Relaxed structures: amorphous Ta31Ti31Bi17Te21 oxide

A learned potential made each cell by melting and quenching, and DFT then relaxed it at 0 K.

A cell of the glass, with its volume free (Bi6O68Ta10Te7Ti10), relaxed in r2SCAN+rVV10:
101
Lattice="11.2936 0 0 0 11.2936 0 0 0 11.2936" pbc="T T T"
O 6.956 1.913 0.293
O 6.165 8.492 0.283
Ta 5.295 10.225 0.427
O 9.515 2.611 0.563
O 0.7 2.97 0.693
O 3.86 6.894 0.666
Te 9.634 8.317 0.781
O 1.557 9.269 0.77
Ti 0.722 5.088 0.937
O 4.431 0.733 0.978
O 1.206 6.754 1.265
Te 6.313 6.952 1.34
Ta 8.833 4.115 1.447
O 8.282 7.159 1.435
Bi 8.211 0.58 1.672
O 10.321 5.168 1.812
Ta 2.625 8.02 1.778
O 4.107 9.279 1.778
O 9.233 9.752 1.906
O 0.046 0.768 1.989
O 4.203 3.59 1.996
O 6.368 10.619 2.041
Ti 4.349 1.681 2.475
O 2.415 1.721 2.592
Ti 0.822 2.551 2.559
O 1.598 4.337 2.567
O 7.589 4.415 2.884
O 6.094 7.668 3.019
O 6.134 2.009 3.149
O 10.009 2.868 3.125
O 3.175 6.487 3.095
Ti 3.392 4.59 3.292
Te 11.256 10.648 3.265
O 2.09 8.643 3.514
Bi 5.204 9.567 3.794
O 4.106 0.478 3.916
O 9.887 0.248 4.182
Ta 6.47 3.506 4.162
O 0.39 6.638 4.244
O 5.168 4.877 4.262
O 0.828 2.357 4.494
O 3.457 3.072 4.548
O 1.349 11.114 4.482
Ti 2.567 1.246 4.658
Te 9.991 5.967 4.693
Ta 2.196 7.199 4.834
Te 10.1 2.392 4.951
O 8.084 2.967 5.12
O 6.933 9.832 5.092
O 2.78 5.439 5.289
O 10.585 4.335 5.409
O 3.993 7.935 5.499
O 5.835 3.042 6.045
Ti 4.056 4.268 6.093
O 7.93 0.601 6.29
O 9.812 6.923 6.276
O 2.862 1.257 6.445
O 1.467 8.054 6.374
O 4.54 10.367 6.585
Ta 6.692 10.382 6.817
Ta 7.391 2.202 7.062
Bi 10.809 8.713 7.075
O 5.19 5.349 7.199
O 2.906 3.848 7.306
Te 4.12 8.618 7.283
O 8.984 3.098 7.44
O 5.977 8.562 7.516
O 5.86 0.764 7.647
Bi 1.057 2.701 7.559
O 8.146 9.776 7.911
Ti 3.817 0.725 7.977
O 0.346 4.735 8.129
O 2.791 10.624 8.425
O 7.825 5.556 8.553
O 6.639 3.124 8.814
Ta 6.052 5.073 8.805
O 11.211 7.592 8.79
O 10.615 10.502 8.772
O 8.132 1.07 8.937
O 2.504 1.94 8.875
O 2.61 6.87 9.188
Ta 0.842 6.041 9.315
Bi 9.25 4.123 9.362
O 11.057 2.258 9.508
Ta 8.938 10.626 9.459
O 4.661 1.328 9.711
O 5.381 6.591 9.734
Ti 6.524 1.439 9.955
O 4.525 4.297 10.031
Te 1.867 10.031 10.212
Ti 3.73 6.027 10.376
O 8.83 8.93 10.505
O 6.661 10.835 10.472
O 3.744 9.93 10.595
O 2.029 4.953 10.716
O 10.866 5.579 10.651
Bi 3.237 2.604 10.782
O 1.41 0.443 10.854
O 9.566 0.217 11.137
Ti 11.042 1.531 11.097
O 7.962 4.787 11.28

A cell of the glass, with its volume free (Bi5O69Ta11Te7Ti10), relaxed in r2SCAN+rVV10:
102
Lattice="11.1107 0 0 0 11.1107 0 0 0 11.1107" pbc="T T T"
Te 2.655 4.286 0.353
Ta 7.838 2.354 0.513
O 0.229 7.946 0.493
Ti 9.243 8.488 0.516
Ti 6.187 10.165 0.588
O 6.444 0.934 0.805
O 0.981 3.581 0.815
O 8.898 0.863 1.019
O 9.513 3.311 1.032
O 2.028 5.996 0.999
O 5.76 6.015 0.952
O 7.82 9.598 0.951
Ta 0.093 6.287 1.427
Bi 3.755 8.101 1.511
O 10.371 10.068 1.498
O 0.124 1.213 1.73
O 4.452 2.396 1.656
O 7.039 3.233 1.975
O 9.544 7.333 2.029
O 4.931 9.933 2.025
Te 7.3 5.871 2.161
Ti 10.879 2.895 2.404
O 10.626 4.893 2.693
Ta 9.784 0.163 2.939
O 6.915 7.579 2.875
O 2.335 9.382 2.863
O 1.056 7.016 3.139
Bi 3.573 0.113 3.195
Ta 5.593 2.91 3.273
O 5.953 5.061 3.321
O 9.428 2.032 3.446
O 8.58 9.942 3.607
O 5.585 1.156 3.815
Te 0.668 8.742 3.791
O 0.85 2.918 3.938
Ti 8.384 8.152 4.013
O 3.903 3.499 4.091
Te 3.608 5.545 4.143
O 8.237 5.778 4.186
O 3.632 7.599 4.439
O 10.847 0.229 4.45
O 10.047 7.723 4.659
Bi 10.406 5.423 4.861
O 6.545 3.267 5.031
O 4.394 10.244 4.971
O 2.122 4.969 5.173
Ti 6.762 5.051 5.233
O 3.006 1.342 5.284
Ti 10.074 1.873 5.51
Ta 2.04 2.905 5.501
O 4.931 5.596 5.544
O 1.371 8.564 5.531
O 9.49 3.532 5.624
O 7.56 8.146 5.621
Te 4.779 8.521 5.64
Bi 5.141 1.122 6.327
O 0.58 2.138 6.451
O 8.981 0.865 6.633
O 7.465 5.757 6.759
O 0.311 6.527 6.987
O 3.557 8.747 7.046
O 6.038 10.361 7.205
O 2.779 3.385 7.269
Ta 1.729 7.897 7.307
O 2.987 6.327 7.372
Ta 7.88 7.592 7.457
O 8.54 9.378 7.749
O 6.739 1.59 8.02
O 5.228 3.93 7.984
Ta 8 0.061 8.085
O 3.962 0.532 8.16
Ta 3.578 4.884 8.327
O 1.382 9.477 8.284
O 9.267 6.855 8.5
O 6.341 7.714 8.489
Te 7.07 3.61 8.55
O 10.648 4.244 8.643
Ti 10.857 6.044 8.701
Bi 1.884 1.311 8.896
Te 4.884 10.073 8.917
O 1.143 7.24 9.185
O 9.065 0.512 9.534
O 2.146 4.633 9.649
O 7.099 5.217 9.645
O 6.638 10.463 9.647
O 4.491 5.914 9.697
O 8.609 3.093 9.958
O 11.104 1.94 10.136
Ti 1.119 8.932 10.172
O 10.18 9.505 10.222
O 3.202 2.373 10.304
O 6.223 2.816 10.299
Ta 6.18 6.745 10.296
Ti 10.393 3.631 10.362
O 1.193 10.913 10.455
O 4.449 11.087 10.684
O 10.61 5.529 10.842
O 7.984 7.341 10.912
O 2.701 8.787 10.935
Ta 10.452 0.194 10.972
O 5.442 8.473 11.02
Ti 4.816 1.743 11.084

A cell of the glass, with its volume free (Bi6O68Ta10Te7Ti10), relaxed in r2SCAN+rVV10:
101
Lattice="11.3214 0 0 0 11.3214 0 0 0 11.3214" pbc="T T T"
O 5.154 5.196 0.01
O 10.151 1.869 0.097
O 0.51 7.101 0.175
O 7.285 8.989 0.215
O 7.175 1.625 0.599
Ta 7.013 10.739 0.568
O 1.753 9.43 0.672
O 10.121 8.78 0.873
Te 11.193 10.303 0.938
O 3.062 7.04 1.035
O 1.694 1.444 1.111
Te 10.407 4.931 1.332
O 8.747 11.105 1.312
O 3.478 3.606 1.398
Ta 8.9 1.768 1.471
O 0.472 3.718 1.53
O 6.362 7.121 1.72
O 9.022 3.728 1.885
O 3.912 0.412 1.96
Bi 4.759 5.53 2.145
O 5.946 10.005 2.267
Ti 2.984 2.075 2.375
O 10.41 1.245 2.673
O 0.378 10.165 2.774
Bi 1.725 7.752 2.854
O 6.407 4.337 3.15
Ta 6.998 8.16 3.162
O 3.446 9.205 3.215
O 7.911 1.637 3.281
O 10.771 5.677 3.29
Te 4.543 10.669 3.415
O 8.146 9.66 3.525
O 1.83 1.455 3.692
O 3.292 6.554 3.717
Ti 0.146 0.514 3.83
O 4.16 2.463 3.754
O 8.253 6.874 3.818
Ta 7.383 3.198 4.176
O 5.647 8.098 4.38
O 10.648 8.017 4.696
Te 9.809 6.316 4.794
O 8.653 4.203 5.027
O 1.921 8.156 5.11
Ta 8.377 10.655 5.13
O 1.578 10.838 5.129
O 10.373 10.755 5.078
Te 4.232 3.791 5.218
Ti 3.807 7.697 5.181
O 0.039 1.857 5.279
O 6.499 11.232 5.405
O 6.035 2.735 5.501
Ti 0.509 9.306 5.549
Ti 2.08 1.225 5.672
O 2.488 3.178 5.716
O 8.678 1.157 6.061
O 3.843 1.015 6.232
O 4.203 6.334 6.247
O 8.334 9.314 6.303
O 3.995 8.98 6.584
Ti 5.619 0.87 6.701
Ta 10.349 1.494 6.87
O 4.505 3.9 7.164
O 1.102 1.05 7.325
O 0.533 9.387 7.278
Bi 7.531 3.976 7.802
O 0.974 4.509 7.802
O 10.066 2.989 7.913
O 5.343 10.854 7.938
O 9.092 5.408 8.013
Ti 4.578 5.763 8.012
O 10.226 0.043 8.132
O 6.475 1.708 8.118
Bi 2.525 3.134 8.24
Ta 4.323 9.297 8.395
O 6.305 5.671 8.474
Te 7.777 10.062 8.521
O 4.158 7.398 8.722
O 2.666 10.362 8.739
Ta 0.698 10.803 8.714
Ta 10.722 4.86 8.761
O 6.334 8.816 8.92
O 11.084 6.728 9.079
O 3.471 4.893 9.254
O 8.955 8.807 9.275
O 7.494 3.306 9.854
O 0.924 0.849 10.009
Ti 6.524 1.829 10.016
O 0.086 9.499 9.984
O 7.739 11.274 10.053
O 4.759 2.503 10.225
O 2.028 3.301 10.449
Ta 10.221 7.801 10.401
O 10.732 4.216 10.517
Bi 6.683 7.06 10.607
O 3.943 9.136 10.57
Te 2.257 7.81 10.848
O 5.449 0.054 10.938
Ti 3.904 3.934 10.884
O 8.834 6.639 10.902
Bi 3.318 11.183 11.014
Ti 0.658 2.422 11.309

A cell of the glass, with its volume free (Bi6O70Ta10Te7Ti11), relaxed in r2SCAN+rVV10:
104
Lattice="11.2118 0 0 0 11.2118 0 0 0 11.2118" pbc="T T T"
O 0.725 7.651 0.038
Ti 7.587 8.938 0.005
Ti 3.43 2.859 0.137
O 6.205 4.339 0.107
Te 2.024 6.022 0.163
O 0.197 10.495 0.23
Ti 5.043 7.536 0.296
O 9.343 8.321 0.505
O 5.825 9.186 0.642
O 2.086 1.799 0.673
Bi 7.943 3.23 0.933
O 3.292 4.669 0.938
O 8.123 10.593 0.906
O 9.204 5.584 1.016
Ti 2.033 11.108 1.123
O 3.076 7.231 1.236
Ta 10.996 8.912 1.168
O 3.849 10.858 1.216
O 9.748 1.409 1.256
O 0.748 5.373 1.424
O 4.611 2.769 1.658
O 5.532 6.51 1.768
Bi 0.426 2.705 1.91
O 1.741 9.391 1.89
O 6.882 1.415 1.996
Ta 5.042 4.713 2.057
Ta 10.247 5.866 2.543
Te 8.054 0.038 2.729
O 10.421 9.968 2.742
O 6.574 3.874 2.844
O 0.11 7.621 2.791
O 1.442 0.862 2.857
Ta 2.535 7.988 3.08
O 6.869 9.772 3.069
O 10.284 4.205 3.295
Ti 5.696 2.171 3.439
O 4.306 8.299 3.479
O 1.838 3.458 3.559
O 4.235 4.796 3.724
O 8.971 6.671 3.712
O 4.077 1.434 3.789
O 2.143 6.347 3.804
Ti 2.39 1.734 4.329
Ti 5.798 8.989 4.301
O 6.742 0.865 4.372
Ta 11.065 9.199 4.357
O 1.775 9.086 4.493
Ta 2.594 4.697 4.891
O 9.094 9.27 4.877
O 9.12 1.762 5.079
O 5.96 2.992 5.263
O 6.793 7.75 5.287
O 0.556 1.93 5.414
Ti 8.672 7.458 5.37
O 5.056 10.114 5.441
O 10.841 7.665 5.568
O 10.986 10.651 5.582
O 3.06 3.072 5.709
O 2.48 0.45 5.78
Te 10.179 3.076 5.892
O 1.065 5.183 5.992
Ta 7.277 1.702 6.08
O 3.861 5.73 6.175
Bi 6.548 4.9 6.353
O 9.196 6 6.45
Ti 3.505 10.247 6.603
O 8.13 3.379 6.721
Ti 9.398 10.088 6.699
O 8.037 11.168 6.75
Ta 0.812 0.653 6.967
O 4.019 8.388 7.029
Ta 11.051 6.333 7.075
O 8.563 8.526 7.177
O 1.756 10.072 7.375
O 10.537 2.131 7.543
O 6.186 1.515 7.552
O 1.701 7.146 7.676
Te 3.542 6.735 7.754
Bi 6.537 8.904 7.776
Bi 4.203 2.198 7.975
O 4.174 11.108 7.958
O 6.296 6.776 8.112
O 10.654 10.694 8.059
O 1.741 1.736 8.176
O 5.716 4.297 8.272
O 10.959 4.86 8.432
O 10.625 7.591 8.401
Bi 0.842 9.179 9.112
Ti 0.512 3.032 9.239
O 8.243 5.056 9.604
O 7.556 9.575 9.601
Ta 6.297 5.49 9.718
O 2.029 3.642 10.012
O 11.131 1.6 10.15
O 4.381 2.006 10.113
Te 9.933 5.59 10.218
O 4.014 8.652 10.168
O 4.584 6.112 10.306
O 8.131 1.971 10.375
O 2.465 10.776 10.391
Te 4.358 10.505 10.572
Te 9.486 0.693 10.68
O 10.501 3.868 10.697
O 6.827 7.177 10.745

A cell of the glass, with its volume free (Bi5O69Ta11Te7Ti10), relaxed in r2SCAN+rVV10:
102
Lattice="11.3445 0 0 0 11.3445 0 0 0 11.3445" pbc="T T T"
O 8.658 6.636 0.243
O 11.08 1.159 0.305
O 3.853 3.482 0.469
O 9.126 4.036 0.512
O 8.885 11.003 0.582
Ti 2.131 2.851 0.697
Ta 10.836 10.634 0.659
Bi 7.093 4.686 0.89
Te 10.144 5.595 0.924
O 2.386 7.157 1.348
O 1.724 4.545 1.578
Ta 3.512 8.799 1.569
O 6.384 2.851 1.654
O 11.087 9.141 1.813
Te 3.235 5.569 2.009
O 4.826 10.154 2.149
O 1.402 2.004 2.246
Te 6.914 9.804 2.305
O 4.445 1.31 2.425
O 4.76 7.551 2.385
O 10.578 0.083 2.597
O 2.394 9.975 2.597
O 6.975 0.255 2.818
Te 8.996 1.397 2.77
O 8.135 5.051 2.822
O 8.704 9.474 2.966
Ti 5.66 2.305 3.274
Ti 3.598 11.218 3.283
O 10.121 2.947 3.389
Ta 10.466 9.595 3.618
O 4.576 3.723 3.802
O 2.824 5.778 3.831
O 7.587 2.584 3.903
Te 0.905 1.935 4.036
O 11.27 7.872 4.048
O 6.437 9.045 4.08
O 2.707 1.28 4.335
Ta 8.851 4.266 4.416
Te 5.745 7.314 4.371
O 8.983 0.579 4.526
O 1.468 3.623 4.673
O 0.279 10.542 4.847
Ti 3.209 4.206 4.915
O 10.176 5.536 4.854
O 4.302 10.828 4.875
O 4.102 7.911 5.039
O 5.796 1.641 5.218
O 9.446 8.907 5.34
O 7.486 5.021 5.572
Ta 7.671 1.542 5.731
Ta 10.632 7.224 5.715
O 9.012 2.913 5.882
Ti 3.946 0.907 6.034
O 2.036 9.026 6.094
O 6.425 7.423 6.245
O 3.553 5.434 6.267
O 3.663 2.901 6.394
O 0.984 6.605 6.412
Ta 2.816 7.321 6.355
O 7.615 11.029 6.538
O 2.161 0.491 6.699
Ta 0.936 10.478 6.679
O 9.138 6.703 6.883
Ti 9.229 9.979 6.885
O 10.465 11.222 7.15
Ta 7.323 6.003 7.237
O 10.924 8.703 7.259
O 4.715 0.296 7.493
O 7.308 2.115 7.602
O 5.795 4.878 7.797
Ta 4.158 3.979 7.948
O 3.575 7.704 7.989
Bi 6.108 10.118 7.952
O 8.475 4.748 8.456
O 8.461 9.501 8.498
Bi 10.679 5.337 8.631
O 1.321 9.898 8.569
O 2.895 5 8.847
O 7.037 7.03 8.937
Ta 8.261 2.82 9.027
O 10.248 3.202 8.98
Ti 11.332 8.66 9.15
O 1.058 0.942 9.196
O 4.497 2.664 9.168
O 9.95 7.348 9.31
O 1.19 7.412 9.582
O 6.695 11.324 9.609
O 9.134 1.185 9.677
Bi 3.167 6.901 9.944
Te 2.401 11.142 9.936
Ti 11.19 1.971 10.046
Ti 8.27 7.743 10.013
Ti 8.352 10.742 10.175
O 10.295 9.809 10.281
O 7.021 3.179 10.376
O 1.079 3.178 10.627
O 11.141 5.449 10.736
O 7.528 9.12 10.827
Bi 5.121 1.886 11.142
O 3.76 8.979 11.087
O 1.307 10.295 11.228
O 2.875 1.126 11.283

A cell of the glass, with its volume free (Bi6O68Ta10Te7Ti10), relaxed in r2SCAN+rVV10:
101
Lattice="11.3177 0 0 0 11.3177 0 0 0 11.3177" pbc="T T T"
Bi 5.633 0.663 0.165
O 3.321 9.428 0.156
O 8.139 1.181 0.324
O 10.824 1.405 0.345
O 5.195 2.656 0.398
O 0.879 6.195 0.418
O 7.848 5.497 0.45
Bi 9.26 2.995 0.75
O 6.972 8.488 0.785
O 3.005 4.418 1.162
Te 4.694 7.31 1.363
Ti 2.375 10.491 1.45
O 8.897 9.539 1.695
O 3.874 0.446 1.751
O 0.811 9.587 1.937
Ta 1.76 5.478 1.982
O 5.476 5.67 1.968
O 2.993 7.087 2.112
O 7.434 3.329 2.156
Ti 7.226 5.261 2.203
O 0.527 3.993 2.3
Bi 10.51 11.042 2.276
O 1.374 0.71 2.377
O 6.207 10.699 2.558
O 9.414 5.031 2.707
Te 9.877 6.867 2.705
Ta 7.179 9.041 2.671
O 9.607 2.333 2.808
O 7.693 7.004 2.921
O 5.358 8.252 2.87
O 0.447 6.744 3.035
Te 2.383 2.121 3.138
O 3.157 9.762 3.085
Ti 4.502 10.923 3.421
Ti 10.861 3.558 3.837
Ti 7.971 2.793 3.892
O 2.362 5.251 3.873
Bi 1.373 8.693 4.069
O 7.153 4.542 4.234
O 10.782 9.873 4.164
O 3.322 0.958 4.313
O 8.087 9.418 4.345
O 1.004 2.472 4.387
O 6.893 1.469 4.542
O 9.747 7.253 4.616
O 10.784 4.9 4.974
O 9.451 2.59 5.12
O 4.829 5.924 5.126
O 5.225 10.711 5.121
O 3.656 3.569 5.584
Ta 3.019 5.4 5.574
Ta 9.56 9.324 5.66
Te 6.657 5.584 5.786
O 2.168 9.875 5.965
Te 6.497 0.429 6.129
O 2.376 7.197 6.212
Te 10.068 6.218 6.326
O 0.012 8.622 6.33
O 9.269 11.024 6.404
O 0.245 1.053 6.491
O 8.575 5.13 6.522
Bi 2.295 0.556 6.639
O 1.5 4.688 6.619
O 6.207 3.98 6.688
O 5.092 1.482 6.816
Ta 9.829 1.682 6.838
O 8.896 7.915 6.771
O 7.869 1.962 7.1
Ti 4.398 3.197 7.196
Ti 1.691 8.519 7.223
O 10.539 3.329 7.57
O 3.958 5.267 7.629
O 2.732 2.77 7.965
Ta 1.002 3.705 8.149
O 3.198 9.04 8.406
Ti 6.973 2.963 8.513
O 6.536 5.695 8.734
O 1.365 10.97 8.654
O 9.799 1.041 8.816
Te 4.814 6.444 8.828
O 0.875 7.858 8.893
O 5.208 3.297 8.951
O 6.863 1.305 9.346
O 1.102 5.082 9.362
O 0.775 2.231 9.492
O 9.85 5.779 9.481
O 8.089 3.755 9.63
O 4.126 0.283 9.767
Ta 2.877 10.275 9.786
O 7.954 7.557 9.892
Ti 8.372 0.429 9.979
Ti 8.058 5.715 9.957
O 7.454 10.194 10.047
Ta 0.063 0.606 10.057
Ta 0.068 6.702 10.109
O 4.281 5.628 10.417
O 9.908 10.497 10.524
Bi 3.645 3.48 10.61
O 10.246 7.922 11.049
Ta 8.566 8.936 11.025
O 1.539 11.106 11.102
